Relaxed structures: V3Bi on amorphous ZrO2

The learned potential PET-MAD made the oxide and the electrode by melting and quenching. DFT then relaxed the atoms toward forces of 0.1 eV/Å.

A periodic stack of oxide and electrode (Bi16O84V47Zr42), relaxed in r2SCAN:
189
Lattice="10.5 0 0 0 10.5 0 0 0 27.1271" pbc="T T T"
Zr 6.236 8.642 0.175
Zr 7.707 1.926 0.304
Zr 3.693 0.275 0.486
Zr 3.351 3.609 0.683
O 6.739 0.158 0.808
O 7.114 3.891 0.927
O 10.456 5.406 0.932
O 5.525 6.866 1.139
O 1.503 2.849 1.161
O 9.444 2.824 1.341
Zr 9.581 7.072 1.323
O 4.502 9.138 1.36
O 1.916 0.16 1.567
O 7.778 8.472 1.646
O 4.295 1.88 1.809
O 1.919 7.774 1.873
O 10.003 0.172 1.96
O 3.632 5.093 2.04
Zr 3.816 7.41 2.366
O 7.416 1.794 2.557
O 8.319 5.88 2.564
Zr 8.02 10.205 2.577
Zr 0.516 2.042 2.705
Zr 7.978 3.814 2.832
O 9.95 7.918 3.241
Zr 1.213 9.177 3.181
Zr 5.38 1.492 3.631
O 2.167 3.101 3.827
O 5.845 3.593 3.809
O 3.182 8.878 3.814
O 6.298 10.199 3.75
O 9.756 3.25 3.862
Zr 3.696 4.6 4.013
O 1.038 0.612 4.133
O 4.817 6.498 4.086
O 2.266 5.999 4.307
Zr 8.624 6.778 4.392
O 8.855 10.315 4.498
O 3.797 0.927 4.824
O 7.926 4.77 4.787
O 7.265 7.904 5.296
O 1.053 8.773 5.393
O 6.445 1.614 5.562
Zr 2.328 2.273 5.676
O 4.009 3.519 5.745
O 10.007 6.137 5.688
Zr 3.215 9.591 5.755
Zr 7.148 10.175 5.773
Zr 6.465 3.733 5.946
Zr 9.78 3.911 5.863
Zr 5.331 7.192 5.888
Zr 10.408 0.05 5.965
Zr 1.554 6.399 6.028
O 0.176 2.083 6.116
O 5.245 9.298 6.279
O 1.324 4.405 6.367
O 3.315 7.497 6.405
O 2.023 0.422 6.692
O 5.837 5.495 6.688
O 8.182 3.461 6.925
O 8.733 10.207 6.998
Bi 3.223 9.689 9.772
Bi 2.582 5.85 10.043
Bi 10.111 1.893 10.384
Bi 6.529 1.267 10.461
Bi 0.503 8.255 10.491
Bi 3.329 2.469 10.645
Bi 9.424 5.138 10.864
Bi 5.925 8.401 10.954
V 1.668 0.344 12.049
V 3.125 8 12.134
V 0.882 3.542 12.256
Bi 6.491 5.076 12.324
Bi 9.107 10.092 12.316
V 4.046 0.034 12.484
V 3.459 4.998 12.544
V 0.994 6.208 12.523
V 8.241 2.595 12.69
V 5.704 2.365 12.781
V 6.354 10.252 13.09
V 1.182 8.785 13.399
V 2.895 2.347 13.5
V 5.311 7.396 13.587
V 8.542 7.534 13.61
V 0.252 1.486 13.668
V 9.251 5.055 13.905
V 1.586 4.29 14.259
V 2.835 6.739 14.336
V 4.527 4.764 14.543
V 4 9.171 14.513
V 7.974 0.961 14.662
V 7.03 3.479 14.702
V 0.3 6.82 14.73
V 1.989 0.237 14.901
V 6.911 6.16 15.044
V 9.747 9.439 15.018
V 9.685 3.012 15.115
Bi 5.099 1.3 15.261
V 6.838 8.657 15.257
V 1.699 8.409 16.048
V 4.499 7.292 16.154
V 1.652 2.619 16.272
V 0.336 5.017 16.401
V 9.134 7.311 16.371
V 10.277 0.94 16.457
V 8.311 4.727 16.465
V 2.813 5.019 16.481
V 5.548 4.814 16.655
V 7.797 2.135 16.824
V 8.354 9.837 16.85
V 2.994 10.459 17.074
V 7.038 6.901 17.686
V 0.272 9.195 17.821
Bi 5.743 9.478 17.816
V 9.853 3.113 17.857
Bi 3.847 2.824 18.039
V 1.112 6.941 18.043
V 9.633 5.576 18.615
V 1.356 4.332 18.78
Bi 4.019 6.337 18.85
V 2.955 9.096 18.82
Bi 1.157 1.224 18.916
Bi 7.192 4.095 18.887
V 8.752 7.996 18.949
O 1.287 8.362 19.35
O 9.168 6.452 20.271
O 3.897 9.885 20.561
O 1.703 4.128 20.73
O 8.134 8.912 20.689
O 8.729 2.233 21.013
O 4.78 2.945 21.146
Zr 0.55 5.935 21.193
Zr 8.255 0.297 21.419
Zr 0.244 2.68 21.505
Zr 4.299 8.101 21.647
O 6.327 1.045 21.685
Zr 4.233 1.02 21.757
Zr 6.806 3.256 21.759
O 10.308 0.285 21.899
Zr 8.175 7.179 21.887
O 4.404 6.067 22.067
O 2.493 2.14 22.226
Zr 3.404 4.249 22.155
O 9.968 4.503 22.212
O 7.371 5.223 22.344
O 10.184 7.633 22.324
O 2.493 8.288 22.403
O 6.275 7.732 22.529
O 1.87 5.575 22.791
Zr 0.723 9.266 22.898
O 4.678 9.553 23.205
O 5.332 4.087 23.264
O 7.984 2.794 23.436
O 7.963 0.111 23.454
O 0.291 2.36 23.584
O 4.582 1.483 23.847
Zr 5.803 6.185 23.816
O 2.214 10.453 23.775
O 8.373 6.766 24.015
Zr 8.778 4.59 24.076
O 3.065 3.809 24.212
Zr 2.245 1.879 24.423
Zr 6.109 10.487 24.402
Zr 9.305 1.389 24.61
O 3.795 6.841 24.554
O 10.136 9.799 24.629
Zr 3.179 8.823 24.716
Zr 1.957 5.795 24.761
O 1.359 7.776 24.76
Zr 5.189 3.134 25.03
O 6.861 4.729 25.094
O 10.489 5.13 25.106
Zr 9.055 8.132 25.377
O 6.559 1.691 25.619
O 7.417 9.213 25.582
O 5.96 7.101 25.711
O 8.97 3.16 25.789
O 0.793 1.669 25.904
O 4.84 9.745 25.92
O 3.598 2.009 26.261
O 2.322 9.837 26.351
O 2.105 4.594 26.516
O 9.064 0.691 26.568
O 4.822 4.377 26.603
O 8.282 6.752 26.842
Zr 0.159 3.835 26.915
Zr 6.5 5.583 27.013
O 10.199 8.527 27.092
Zr 0.461 10.42 27.102

A periodic stack of oxide and electrode (Bi16O84V47Zr42), relaxed in r2SCAN:
189
Lattice="10.5 0 0 0 10.5 0 0 0 26.9305" pbc="T T T"
Zr 3.531 8.578 0.012
O 8.705 4.452 0.067
Zr 1.519 5.661 0.142
Zr 7.594 2.642 0.238
O 0.349 0.951 0.334
Zr 1.795 2.42 0.631
O 4.594 6.823 0.648
O 8.228 0.776 0.793
O 5.736 1.809 0.751
O 6.344 4.405 1.037
O 2.144 7.373 1.177
O 6.469 9.124 1.211
O 7.866 6.766 1.325
O 1.715 4.224 1.574
O 10.466 6.17 1.556
O 3.274 1.371 1.744
O 9.217 9.143 1.72
Zr 4.693 3.555 1.784
Zr 5.207 0.217 2.069
Zr 8.826 5.053 2.105
O 3.896 9.083 2.12
Zr 9.74 0.76 2.18
O 8.583 2.831 2.244
Zr 0.454 7.95 2.465
O 0.861 2.059 2.635
Zr 7.474 8.277 2.827
O 0.883 9.959 2.754
O 3.7 5.023 2.87
Zr 3.897 7.099 2.88
O 5.947 6.926 3.065
O 5.346 2.336 3.185
O 6.794 10.276 3.337
Zr 2.303 0.753 3.487
Zr 1.666 4.174 3.745
O 10.109 4.371 3.676
O 7.535 4.821 3.845
O 1.922 7.465 3.815
O 9.378 7.487 3.758
O 9.199 0.905 4.196
O 4.144 0.175 4.264
O 2.846 2.649 4.279
Zr 8.539 3.042 4.415
O 4.274 7.046 4.922
O 7.198 8.302 4.877
Zr 6.232 6.096 5.014
Zr 4.82 2.675 5.2
O 6.905 1.997 5.334
Zr 7.156 10.416 5.337
O 1.624 0.343 5.437
O 2.032 5.107 5.4
O 5.285 4.5 5.671
Zr 2.293 7.052 5.812
Zr 9.036 7.652 5.806
O 9.813 2.679 5.93
Zr 10.323 0.805 6.035
O 7.784 6.245 6.324
O 0.384 7.395 6.325
O 8.942 9.782 6.291
Zr 3.823 10.254 6.264
O 5.753 9.963 6.576
O 4.044 1.686 6.716
O 2.951 8.615 6.924
Bi 0.625 1.438 9.012
Bi 7.34 2.533 9.267
Bi 3.166 5.441 9.391
Bi 6.781 5.96 9.736
Bi 0.218 6.922 9.675
Bi 7.845 9.911 9.677
Bi 4.135 1.279 10.089
V 0.159 3.815 10.606
V 0.12 9.813 10.887
V 2.411 8.395 11.057
V 5.338 3.877 11.222
V 9.284 1.482 11.281
V 8.494 7.617 11.34
V 1.532 1.321 11.578
V 2.602 3.669 11.618
V 4.328 6.801 11.567
V 6.365 8.45 11.639
V 8 3.596 11.732
V 9.397 5.643 11.836
V 6.457 1.145 11.854
V 1.771 5.811 11.94
V 4.345 9.545 12.384
V 0.236 8.054 12.503
V 8.54 9.782 12.531
V 6.771 5.756 12.568
V 3.991 2.328 12.748
V 0.046 3.212 12.812
V 2.149 10.003 13.082
V 4.351 5.117 13.402
V 10.46 0.474 13.488
V 6.211 3.349 13.528
V 8.173 1.654 13.642
V 2.705 7.437 13.593
V 5.363 7.436 13.786
V 8.094 7.563 13.927
V 6.52 9.762 13.887
V 5.084 1.104 14.203
V 2.28 4.177 14.167
V 8.425 4.306 14.171
Bi 0.152 5.916 14.309
V 2.08 1.825 14.425
V 0.193 8.75 14.768
V 3.987 9.178 14.944
V 10.156 2.268 15.281
V 4.473 3.452 15.315
V 6.489 5.503 15.285
V 8.605 10.119 15.355
V 7.189 2.601 15.718
V 4.363 6.284 15.875
V 6.266 8.291 15.934
V 0.77 0.065 16.029
V 6.252 0.25 16.356
Bi 3.605 1.031 16.729
Bi 2.072 7.617 16.685
Bi 1.981 3.863 16.94
Bi 8.788 7.588 16.997
Bi 8.943 4.271 17.175
V 4.561 8.848 17.543
Bi 9.026 1.043 17.7
Bi 5.589 4.235 17.684
V 5.886 7.095 18.272
V 6.963 9.431 18.259
Bi 1.982 9.928 18.672
O 7.299 3.055 20.01
O 5.228 6.746 19.998
O 7.008 10.255 19.993
O 2.729 5.002 20.28
O 0.916 7.239 20.745
Zr 6.302 1.543 20.802
Zr 4.576 4.843 20.767
O 7.583 8.044 20.814
O 4.618 2.78 20.922
O 0.008 3.284 20.974
Zr 5.463 8.629 20.957
Zr 0.939 5.274 21.14
O 0.067 10.253 21.124
O 4.744 0.081 21.256
O 9.258 5.552 21.256
Zr 8.512 3.655 21.427
Zr 8.627 9.75 21.471
Zr 1.58 8.834 21.689
O 8.604 1.496 21.818
O 6.695 4.963 21.942
O 3.527 8.112 21.874
Zr 0.504 1.635 22.242
Zr 7.853 6.67 22.288
O 2.264 2.732 22.453
O 2.122 0.248 22.561
Zr 3.838 1.403 22.594
O 6.197 2.064 22.749
O 9.309 8.263 22.714
O 4.292 5.223 22.795
O 6.001 7.735 22.844
O 7.21 10.105 22.873
O 1.636 5.461 22.981
O 8.107 3.562 23.538
Zr 3.334 6.87 23.629
O 1.489 8.017 23.566
O 0.227 3.269 23.731
O 10.047 0.641 23.819
Zr 5.916 4.034 23.767
Zr 7.919 1.432 23.974
O 8.855 6.065 24.006
O 4.632 0.318 24.18
O 4.1 2.962 24.171
Zr 2.17 3.847 24.266
Zr 5.928 9.183 24.36
Zr 10.195 7.583 24.456
O 4.249 8.063 24.989
Zr 9.515 4.272 25.074
O 6.199 5.346 25.159
O 6.386 2.58 25.321
O 2.757 5.69 25.299
O 7.169 0.053 25.371
Zr 0.773 0.183 25.48
O 2.312 1.532 25.556
O 8.917 2.315 25.619
O 6.965 7.981 25.732
O 9.709 9.092 25.664
O 0.068 6.125 25.768
Zr 4.571 1.63 25.88
O 1.854 9.157 26.041
O 0.998 3.796 26.075
O 4.527 10.292 26.808
O 3.677 3.266 26.924
Zr 6.366 6.293 26.916
Zr 8.024 9.414 26.852

A periodic stack of oxide and electrode (Bi16O84V47Zr42), relaxed in r2SCAN:
189
Lattice="10.5 0 0 0 10.5 0 0 0 26.7539" pbc="T T T"
O 4.614 2.532 0.086
Zr 6.993 5.732 0.406
Zr 3.669 7.379 0.433
Zr 8.779 9.108 0.445
O 2.573 0.512 0.533
Zr 9.86 4.105 0.524
O 4.851 9.107 0.626
O 8.584 2.308 0.768
O 1.126 2.806 0.769
O 1.919 8.287 1.023
O 0.001 0.026 1.213
Zr 6.488 2.316 1.188
O 0.742 5.279 1.251
O 5.193 6.323 1.288
O 7.308 7.859 1.26
O 3.174 4.113 1.737
O 9.852 7.925 1.654
O 6.295 4.235 1.788
O 8.498 5.417 1.868
O 7.916 10.249 1.941
O 5.239 0.948 2.043
Zr 1.92 9.94 2.214
Zr 1.051 6.816 2.442
Zr 5.977 9.473 2.383
Zr 9.397 1.272 2.581
O 3.202 6.903 2.621
O 9.88 3.313 2.74
Zr 1.602 3.331 2.899
Zr 4.496 5.146 2.867
O 7.457 2.147 3.144
Zr 8.388 7.408 3.145
O 1.096 1.181 3.24
O 3.82 9.658 3.229
Zr 7.828 4.168 3.462
O 6.349 8.03 3.727
O 1.669 5.108 3.815
O 1.354 8.719 3.773
O 3.42 2.844 3.861
O 10.196 6.725 3.909
O 5.838 4.242 4.133
O 6.276 0.058 4.325
Zr 4.315 1.107 4.306
O 7.843 5.921 4.486
O 9.315 0.963 4.585
Zr 3.417 7.852 4.644
O 8.69 8.67 4.712
O 4.236 5.977 4.772
Zr 7.424 1.549 5.324
O 2.795 0.569 5.407
Zr 0.872 1.016 5.376
O 0.83 3.049 5.366
O 8.137 3.494 5.446
Zr 0.021 8.037 5.565
O 5.434 2.174 5.659
Zr 6.68 8.869 5.72
Zr 1.291 5 5.822
O 1.893 7.129 5.779
Zr 4.8 4.201 5.945
O 4.715 8.673 5.874
O 0.342 9.821 6.309
Zr 8.012 5.514 6.451
O 10.064 6.031 6.541
O 2.945 4.493 6.686
O 7.424 7.365 6.786
O 7.182 0.185 6.868
O 6.216 4.878 7.062
V 7.024 0.723 8.774
Bi 4.663 2.719 8.923
Bi 8.894 8.993 8.996
Bi 1.043 1.168 9.338
Bi 5.274 7.539 9.391
Bi 8.319 3.155 9.646
Bi 1.746 4.5 9.582
Bi 2.201 8.339 9.643
V 4.18 0.276 10.026
V 6.383 9.749 10.515
V 8.692 0.684 10.769
V 6.045 1.974 11.222
V 2.903 2.537 11.249
Bi 10.182 6.125 11.282
V 3.533 5.983 11.38
V 0.08 9.222 11.397
V 8.407 8.485 11.651
V 2.13 0.005 11.771
V 0.063 2.587 11.762
V 4.168 8.927 11.765
V 6.246 7.506 12.149
Bi 6.086 4.747 12.196
V 2.082 7.758 12.525
V 1.786 4.529 12.583
V 6.96 0.292 12.676
V 4.352 0.925 12.717
V 8.253 2.804 12.783
V 9.596 0.419 12.935
V 3.846 3.648 13.306
V 8.249 5.997 13.281
V 1.735 1.898 13.576
V 4.195 6.863 13.568
V 5.778 9.022 13.931
V 0.798 9.704 13.885
V 6.067 2.498 14.011
V 0.036 7.181 13.95
V 8.302 8.631 14.038
V 10.255 4.646 14.172
V 3.287 9.84 14.244
V 2.295 5.959 14.541
V 9.876 2.231 14.667
V 6.442 6.578 14.685
V 7.756 0.851 15.05
V 7.639 4.291 15.053
V 3.679 2.032 15.346
V 5.489 0.273 15.355
V 1.953 3.727 15.372
V 4.668 4.648 15.371
V 2.004 8.316 15.575
V 8.723 6.58 15.738
V 1.321 0.693 15.813
V 4.678 7.835 15.823
V 9.895 9.137 15.866
V 7.203 8.726 16.208
V 0.488 6.721 16.45
Bi 6.128 2.588 16.872
Bi 9.861 4.128 16.965
Bi 3.59 10.135 17.224
Bi 2.949 5.827 17.301
Bi 9.235 0.911 17.435
Bi 6.332 6.058 17.419
V 0.945 9.654 17.833
Bi 9.192 7.867 18.296
O 0.994 0.108 19.646
O 0.953 4.304 20.017
O 7.994 5.245 20.183
O 4.42 9.403 20.226
O 3.317 2.23 20.271
O 2.096 7.771 20.273
Zr 2.912 0.298 20.366
O 4.217 5.594 20.51
Zr 2.786 4.078 20.65
O 7.867 0.273 20.799
Zr 9.919 0.85 20.863
O 8.788 2.623 20.87
Zr 9.672 4.492 20.901
O 6.058 7.548 20.937
Zr 6.317 5.588 21.096
Zr 3.871 7.598 21.217
Zr 6.279 9.624 21.275
Zr 0.729 7.969 21.711
O 5.538 0.869 21.843
O 10.16 6.32 21.768
O 10.068 9.634 21.947
O 0.682 1.952 22.023
O 2.377 9.883 22.043
Zr 7.138 1.994 22.069
O 6.136 3.84 22.059
O 2.422 4.26 22.585
O 2.42 7.379 22.809
O 4.827 8.745 22.846
O 7.468 8.954 22.875
O 9.605 4.127 22.987
O 4.895 6.125 23.074
O 7.465 6.012 23.227
O 8.577 1.04 23.388
Zr 0.895 3.208 23.581
O 10.334 7.846 23.826
Zr 6.276 7.624 23.901
Zr 2.936 9.402 23.922
Zr 9.153 9.542 23.891
O 6.67 2.511 24.016
Zr 9.601 5.97 24.022
Zr 6.004 4.443 24.187
Zr 2.995 5.89 24.213
O 1.002 5.215 24.463
O 4.168 0.181 24.701
O 4.12 4.186 24.72
O 1.224 10.184 24.753
O 2.041 2.387 25.09
O 3.54 7.8 25.124
Zr 8.09 1.909 25.304
O 8.012 8.4 25.31
O 10.026 2.752 25.393
O 6.032 6.282 25.458
O 9.297 0.134 25.728
O 9.031 5.55 25.96
O 7.041 3.838 26.071
Zr 0.781 1.026 26.175
O 2.928 5.673 26.304
O 6.622 0.892 26.377
Zr 2.987 3.616 26.514
Zr 4.524 0.493 26.556
